Relaxed structures: P-3m1 BaMg2Bi2(0001) on P4/mmm K2PdCl4(100)

6 cells of BaMg2Bi2(0001) on 4 of K2PdCl4(100), with [1-100] along [001]; the film is strained by −3.9% and −4.7% in the plane and +3.3% along its normal. The learned potential PET-MAD placed the film on the substrate, for up to three pairs of terminations. DFT then relaxed up to 6 Å on each side of the interface, with the rest of the substrate held and the rest of the film rigid, and the same atoms of each slab alone.

The interface (18 Ba, 36 Bi, 48 Cl, 24 K, 36 Mg and 12 Pd atoms), relaxed in r2SCAN+rVV10:
174
Lattice="-8.0222 0 0 0 -14.0085 0 0 0 60.48" pbc="T T F"
K -2.008 -7.004 7.871
K -2.008 0 7.871
Cl -0.001 -12.352 9.359
Cl -4.009 -12.348 9.36
Cl -4.018 -8.657 9.356
Cl -0.008 -8.661 9.357
Cl -4.009 -5.344 9.36
Cl -0.001 -5.348 9.359
Cl -4.018 -1.653 9.356
Cl -0.008 -1.656 9.357
Pd -4.025 -14.006 10.985
K -6.017 -10.504 10.975
Pd -8.006 -7.004 10.985
Pd -4.025 -7.002 10.985
K -6.017 -3.5 10.975
Pd -8.006 0.001 10.985
K -2.009 -10.503 11.055
K -2.009 -3.498 11.055
Cl -8.007 -12.372 12.63
Cl -4.025 -12.37 12.631
Cl -8.008 -8.642 12.631
Cl -4.026 -8.64 12.63
Cl -8.007 -5.367 12.63
Cl -4.025 -5.366 12.631
Cl -8.008 -1.637 12.631
Cl -4.026 -1.636 12.63
K -6.017 -7.004 14.482
K -2.006 -7.004 14.482
K -6.017 0 14.482
K -2.006 0 14.482
Cl -4.011 -12.371 16.348
Cl 0 -12.371 16.348
Cl -4.011 -8.641 16.348
Cl 0 -8.641 16.348
Cl -4.011 -5.367 16.348
Cl 0 -5.367 16.348
Cl -4.011 -1.637 16.348
Cl 0 -1.637 16.348
K -6.017 -10.506 17.985
K -2.006 -10.506 17.985
Pd -4.011 -7.004 17.985
Pd 0 -7.004 17.985
K -6.017 -3.502 17.985
K -2.006 -3.502 17.985
Pd -4.011 0 17.985
Pd 0 0 17.985
Cl -4.011 -12.371 19.622
Cl 0 -12.371 19.622
Cl -4.011 -8.641 19.622
Cl 0 -8.641 19.622
Cl -4.011 -5.367 19.622
Cl 0 -5.367 19.622
Cl -4.011 -1.637 19.622
Cl 0 -1.637 19.622
K -6.017 -7.004 21.487
K -2.006 -7.004 21.487
K -6.017 0 21.487
K -2.006 0 21.487
Cl -0.011 -8.687 23.327
Cl -0.014 -5.319 23.319
Cl -3.98 -1.672 23.345
Cl -3.98 -12.357 23.356
Cl -0.002 -12.372 23.385
Cl -3.984 -8.666 23.387
Cl -3.977 -5.369 23.41
Cl -0.013 -1.629 23.389
K -1.977 -10.511 24.739
K -1.977 -3.505 24.741
K -6.007 -10.556 24.883
K -6.014 -3.452 24.862
Pd -0.236 -14.002 25.043
Pd -3.624 -7.03 25.028
Pd -0.508 -6.999 24.973
Pd -3.641 -0.016 25.036
K -6.138 -6.999 26.627
Cl -3.695 -12.089 26.705
Cl -0.24 -8.941 26.726
Cl -0.21 -5.037 26.723
Cl -3.718 -1.963 26.703
Cl -0.203 -12.425 26.789
Cl -3.659 -8.625 26.798
Cl -3.604 -5.456 26.812
Cl -0.225 -1.566 26.792
K -5.726 -0.009 27.33
Mg -0.384 -14.004 28.858
Mg -3.63 -7.029 28.872
Mg -3.842 -11.611 29.111
Mg -7.959 -9.282 29.106
Mg -7.958 -4.728 29.109
Mg -3.848 -2.411 29.115
Bi -6.615 -11.724 30.039
Bi -6.621 -2.287 30.045
Bi -6.386 -7.007 30.094
Bi -2.542 -9.345 30.269
Bi -2.549 -4.683 30.26
Bi -2.743 -0.007 30.299
Ba -1.237 -11.696 32.433
Ba -5.274 -9.365 32.42
Ba -1.189 -7.01 32.402
Ba -5.275 -4.651 32.42
Ba -1.24 -2.327 32.432
Ba -5.348 -0.004 32.441
Bi -3.947 -11.679 34.738
Bi -7.958 -9.344 34.738
Bi -3.947 -7.01 34.738
Bi -7.958 -4.675 34.738
Bi -3.947 -2.34 34.738
Bi -7.958 -0.005 34.738
Mg -6.628 -11.679 35.748
Mg -2.617 -9.344 35.748
Mg -6.628 -7.009 35.748
Mg -2.617 -4.675 35.748
Mg -6.628 -2.34 35.748
Mg -2.617 -0.005 35.748
Mg -3.936 -11.679 37.71
Mg -7.947 -9.344 37.71
Mg -3.936 -7.01 37.71
Mg -7.947 -4.675 37.71
Mg -3.936 -2.34 37.71
Mg -7.947 -0.005 37.71
Bi -6.617 -11.679 38.721
Bi -2.606 -9.344 38.721
Bi -6.617 -7.009 38.721
Bi -2.606 -4.674 38.721
Bi -6.617 -2.34 38.721
Bi -2.606 -0.005 38.721
Ba -1.27 -11.678 40.992
Ba -5.281 -9.343 40.992
Ba -1.27 -7.009 40.992
Ba -5.281 -4.674 40.992
Ba -1.27 -2.339 40.992
Ba -5.281 -0.004 40.992
Bi -3.947 -11.679 43.262
Bi -7.958 -9.344 43.262
Bi -3.947 -7.01 43.262
Bi -7.958 -4.675 43.262
Bi -3.947 -2.34 43.262
Bi -7.958 -0.005 43.262
Mg -6.628 -11.679 44.272
Mg -2.617 -9.344 44.272
Mg -6.628 -7.009 44.272
Mg -2.617 -4.675 44.272
Mg -6.628 -2.34 44.272
Mg -2.617 -0.005 44.272
Mg -3.936 -11.679 46.234
Mg -7.947 -9.344 46.234
Mg -3.936 -7.01 46.234
Mg -7.947 -4.675 46.234
Mg -3.936 -2.34 46.234
Mg -7.947 -0.005 46.234
Bi -6.617 -11.679 47.245
Bi -2.606 -9.344 47.245
Bi -6.617 -7.009 47.245
Bi -2.606 -4.674 47.245
Bi -6.617 -2.34 47.245
Bi -2.606 -0.005 47.245
Ba -1.273 -11.678 49.531
Ba -5.285 -9.344 49.531
Ba -1.273 -7.009 49.531
Ba -5.285 -4.674 49.531
Ba -1.273 -2.34 49.531
Ba -5.285 -0.005 49.531
Bi -3.955 -11.686 51.893
Bi -7.966 -9.352 51.893
Bi -3.955 -7.017 51.893
Bi -7.966 -4.682 51.893
Bi -3.955 -2.347 51.893
Bi -7.966 -0.013 51.893
Mg -6.639 -11.684 52.61
Mg -2.628 -9.349 52.61
Mg -6.639 -7.014 52.61
Mg -2.628 -4.679 52.61
Mg -6.639 -2.345 52.61
Mg -2.628 -0.01 52.61

The strained slab of P-3m1 BaMg2Bi2(0001) alone (18 Ba, 36 Bi and 36 Mg atoms), relaxed in r2SCAN+rVV10:
90
Lattice="-8.0222 0 0 0 -14.0085 0 0 0 38.4" pbc="T T F"
Mg -3.911 -11.673 7.583
Mg -7.922 -9.338 7.581
Mg -3.911 -7.004 7.583
Mg -7.922 -4.671 7.581
Mg -3.911 -2.334 7.583
Mg -7.922 0.001 7.581
Bi -6.591 -11.675 8.298
Bi -2.58 -9.341 8.303
Bi -6.593 -7.005 8.3
Bi -2.58 -4.67 8.301
Bi -6.591 -2.337 8.299
Bi -2.58 -0.001 8.305
Ba -1.246 -11.674 10.666
Ba -5.258 -9.34 10.665
Ba -1.246 -7.005 10.665
Ba -5.258 -4.67 10.665
Ba -1.246 -2.336 10.666
Ba -5.258 0 10.665
Bi -3.928 -11.675 12.947
Bi -7.939 -9.34 12.947
Bi -3.928 -7.005 12.947
Bi -7.939 -4.67 12.947
Bi -3.928 -2.336 12.947
Bi -7.939 -0.001 12.947
Mg -6.608 -11.674 13.957
Mg -2.597 -9.34 13.957
Mg -6.608 -7.005 13.957
Mg -2.597 -4.67 13.957
Mg -6.608 -2.335 13.957
Mg -2.597 -0.001 13.957
Mg -3.917 -11.675 15.919
Mg -7.928 -9.34 15.919
Mg -3.917 -7.005 15.919
Mg -7.928 -4.67 15.919
Mg -3.917 -2.336 15.919
Mg -7.928 -0.001 15.919
Bi -6.598 -11.674 16.931
Bi -2.587 -9.339 16.931
Bi -6.598 -7.005 16.931
Bi -2.587 -4.67 16.931
Bi -6.598 -2.335 16.931
Bi -2.587 0 16.931
Ba -1.251 -11.674 19.202
Ba -5.262 -9.339 19.202
Ba -1.251 -7.004 19.202
Ba -5.262 -4.669 19.202
Ba -1.251 -2.335 19.202
Ba -5.262 0 19.202
Bi -3.928 -11.675 21.471
Bi -7.939 -9.34 21.471
Bi -3.928 -7.005 21.471
Bi -7.939 -4.67 21.471
Bi -3.928 -2.336 21.471
Bi -7.939 -0.001 21.471
Mg -6.608 -11.674 22.481
Mg -2.597 -9.34 22.481
Mg -6.608 -7.005 22.481
Mg -2.597 -4.67 22.481
Mg -6.608 -2.335 22.481
Mg -2.597 -0.001 22.481
Mg -3.917 -11.675 24.443
Mg -7.928 -9.34 24.443
Mg -3.917 -7.005 24.443
Mg -7.928 -4.67 24.443
Mg -3.917 -2.336 24.443
Mg -7.928 -0.001 24.443
Bi -6.598 -11.674 25.454
Bi -2.587 -9.339 25.454
Bi -6.598 -7.005 25.454
Bi -2.587 -4.67 25.454
Bi -6.598 -2.335 25.454
Bi -2.587 0 25.454
Ba -1.254 -11.674 27.74
Ba -5.265 -9.339 27.74
Ba -1.254 -7.005 27.74
Ba -5.265 -4.67 27.74
Ba -1.254 -2.335 27.74
Ba -5.265 0 27.74
Bi -3.936 -11.682 30.102
Bi -7.947 -9.347 30.102
Bi -3.936 -7.012 30.102
Bi -7.947 -4.678 30.102
Bi -3.936 -2.343 30.102
Bi -7.947 -0.008 30.102
Mg -6.62 -11.679 30.819
Mg -2.608 -9.344 30.819
Mg -6.62 -7.01 30.819
Mg -2.608 -4.675 30.819
Mg -6.62 -2.34 30.819
Mg -2.608 -0.005 30.819
